Relaxed structures: Pm-3m Cu3Au(111) on R-3c Al2O3(01-12)

2 cells of Cu3Au(111) on 2 of Al2O3(01-12), with [10-1] along [01-1-1]; the film is strained by +4.1% and −2.9% in the plane and −0.3% along its normal. The learned potential PET-MAD placed the film on the substrate, for up to three pairs of terminations. DFT then relaxed up to 6 Å on each side of the interface, with the rest of the substrate held and the rest of the film rigid, and the same atoms of each slab alone.

The interface (40 Al, 12 Au, 36 Cu and 60 O atoms), relaxed in r2SCAN+rVV10:
148
Lattice="0 5.1145 0 -9.4981 0 0 0 0 43.2" pbc="T T F"
O -6.357 1.017 7.238
O -1.608 1.017 7.238
O -5.515 3.575 7.24
O -0.766 3.575 7.24
Al -4.884 0.123 7.647
Al -0.135 0.123 7.647
Al -6.988 2.68 7.647
Al -2.239 2.68 7.647
O -8.568 1.597 8.153
O -3.819 1.597 8.153
O -8.053 4.154 8.153
O -3.304 4.154 8.153
Al -7.141 0.474 8.928
Al -2.392 0.474 8.928
Al -9.48 3.032 8.929
Al -4.731 3.032 8.929
O -6.388 2.291 9.377
O -1.639 2.291 9.377
O -5.484 4.849 9.378
O -0.735 4.849 9.378
O -7.86 0.562 10.654
O -3.111 0.562 10.654
O -8.762 3.118 10.655
O -4.013 3.118 10.655
Al -7.122 2.348 11.04
Al -2.373 2.348 11.04
Al -4.75 4.905 11.041
Al -0.001 4.905 11.041
O -5.669 1.233 11.748
O -0.92 1.233 11.748
O -6.203 3.791 11.748
O -1.454 3.791 11.748
Al -7.124 0.119 12.456
Al -2.375 0.119 12.456
Al -4.749 2.676 12.456
Al 0 2.676 12.456
O -7.851 1.909 12.811
O -3.102 1.909 12.811
O -8.771 4.466 12.811
O -4.022 4.466 12.811
O -6.396 0.206 14.156
O -1.647 0.206 14.156
O -5.476 2.763 14.156
O -0.727 2.763 14.156
Al -7.124 1.996 14.512
Al -2.375 1.996 14.512
Al -4.749 4.553 14.512
Al 0 4.553 14.512
O -8.578 0.881 15.22
O -3.829 0.881 15.22
O -8.044 3.438 15.22
O -3.295 3.438 15.22
Al -4.749 2.323 15.928
Al 0 2.323 15.928
Al -7.124 4.881 15.928
Al -2.375 4.881 15.928
O -6.396 1.556 16.283
O -1.647 1.556 16.283
O -5.476 4.114 16.283
O -0.727 4.114 16.283
O -8.771 2.411 17.628
O -4.022 2.411 17.628
O -7.851 4.968 17.628
O -3.102 4.968 17.628
Al -7.124 1.643 17.983
Al -2.375 1.643 17.983
Al -4.749 4.201 17.983
Al 0 4.201 17.983
O -5.669 0.526 18.683
O -0.92 0.528 18.684
O -6.204 3.084 18.683
O -1.455 3.086 18.684
Al -9.497 1.97 19.395
Al -4.746 1.966 19.389
Al -7.127 4.524 19.392
Al -2.376 4.527 19.395
O -7.854 1.2 19.77
O -3.102 1.205 19.77
O -8.771 3.762 19.771
O -4.02 3.758 19.77
O -5.474 2.032 21.067
O -0.717 2.039 21.078
O -6.402 4.59 21.073
O -1.655 4.597 21.077
Al -7.12 1.278 21.474
Al -2.353 1.284 21.476
Al -4.759 3.838 21.471
Al -0.017 3.843 21.48
O -8.559 0.153 22.243
O -3.817 0.156 22.212
O -8.055 2.715 22.215
O -3.312 2.707 22.235
Al -4.793 1.628 22.821
Al -7.079 4.185 22.849
Al -0.031 1.648 22.875
Al -2.346 4.203 22.87
O -6.315 0.749 23.185
O -1.576 0.774 23.186
O -5.546 3.299 23.185
O -0.801 3.334 23.187
Cu -1.209 3.31 25.249
Cu -6.024 0.729 25.25
Cu -1.302 0.791 25.26
Au -8.383 1.989 25.308
Cu -5.986 3.314 25.25
Au -3.596 4.573 25.29
Cu -3.547 2.025 25.371
Cu -8.243 4.544 25.377
Cu -7.51 0.749 27.441
Cu -2.772 0.738 27.435
Au -5.158 2.017 27.39
Cu -0.449 2.037 27.397
Cu -7.495 3.3 27.415
Cu -2.744 3.301 27.402
Cu -5.188 4.581 27.39
Au -0.398 4.601 27.388
Cu -4.304 0.748 29.532
Cu -9.051 0.752 29.534
Cu -9.046 3.306 29.513
Cu -4.296 3.313 29.51
Cu -6.672 2.029 29.551
Au -1.937 2.028 29.555
Au -6.679 4.585 29.563
Cu -1.921 4.585 29.552
Cu -5.837 0.748 31.672
Cu -1.087 0.754 31.671
Au -8.21 2.031 31.674
Cu -3.457 2.031 31.67
Cu -5.836 3.311 31.671
Cu -1.087 3.305 31.672
Cu -8.206 4.588 31.67
Au -3.461 4.588 31.674
Cu -7.339 0.743 33.796
Cu -2.59 0.765 33.795
Au -4.977 2.03 33.784
Cu -0.243 2.03 33.803
Cu -7.338 3.322 33.795
Cu -2.59 3.3 33.796
Cu -4.992 4.587 33.803
Au -0.227 4.587 33.784
Cu -4.076 0.718 35.867
Cu -8.829 0.784 35.868
Cu -6.58 2.033 35.875
Cu -8.825 3.276 35.867
Cu -4.08 3.341 35.868
Cu -1.831 4.59 35.875
Au -1.73 2.032 35.986
Au -6.479 4.59 35.986

The strained slab of Pm-3m Cu3Au(111) alone (12 Au and 36 Cu atoms), relaxed in r2SCAN+rVV10:
48
Lattice="0 5.1145 0 -9.4981 0 0 0 0 24" pbc="T T F"
Au -8.401 2.029 6.637
Au -3.652 4.586 6.637
Cu -6.046 0.719 6.725
Cu -1.298 0.782 6.725
Cu -3.551 2.029 6.721
Cu -6.045 3.338 6.724
Cu -1.298 3.275 6.725
Cu -8.297 4.586 6.721
Cu -2.787 0.746 8.799
Cu -7.536 0.756 8.799
Au -5.153 2.029 8.803
Cu -0.406 2.029 8.794
Cu -7.536 3.303 8.799
Cu -2.787 3.312 8.799
Cu -5.154 4.587 8.794
Au -0.404 4.587 8.802
Cu -9.048 0.752 10.93
Cu -4.299 0.752 10.931
Cu -6.679 2.03 10.931
Au -1.925 2.03 10.927
Cu -9.048 3.309 10.93
Cu -4.299 3.309 10.931
Au -6.674 4.588 10.927
Cu -1.929 4.587 10.931
Cu -5.824 0.749 13.059
Cu -1.075 0.755 13.059
Au -8.198 2.032 13.061
Cu -3.444 2.032 13.057
Cu -5.824 3.313 13.059
Cu -1.075 3.306 13.059
Cu -8.193 4.589 13.057
Au -3.449 4.589 13.061
Cu -7.326 0.744 15.183
Cu -2.577 0.766 15.182
Au -4.964 2.031 15.171
Cu -0.231 2.031 15.19
Cu -7.326 3.323 15.182
Cu -2.577 3.301 15.183
Cu -4.98 4.588 15.19
Au -0.215 4.588 15.171
Cu -4.064 0.719 17.254
Cu -8.816 0.785 17.255
Cu -6.567 2.034 17.262
Cu -8.813 3.277 17.254
Cu -4.067 3.343 17.255
Cu -1.818 4.591 17.262
Au -1.717 2.034 17.373
Au -6.466 4.591 17.373
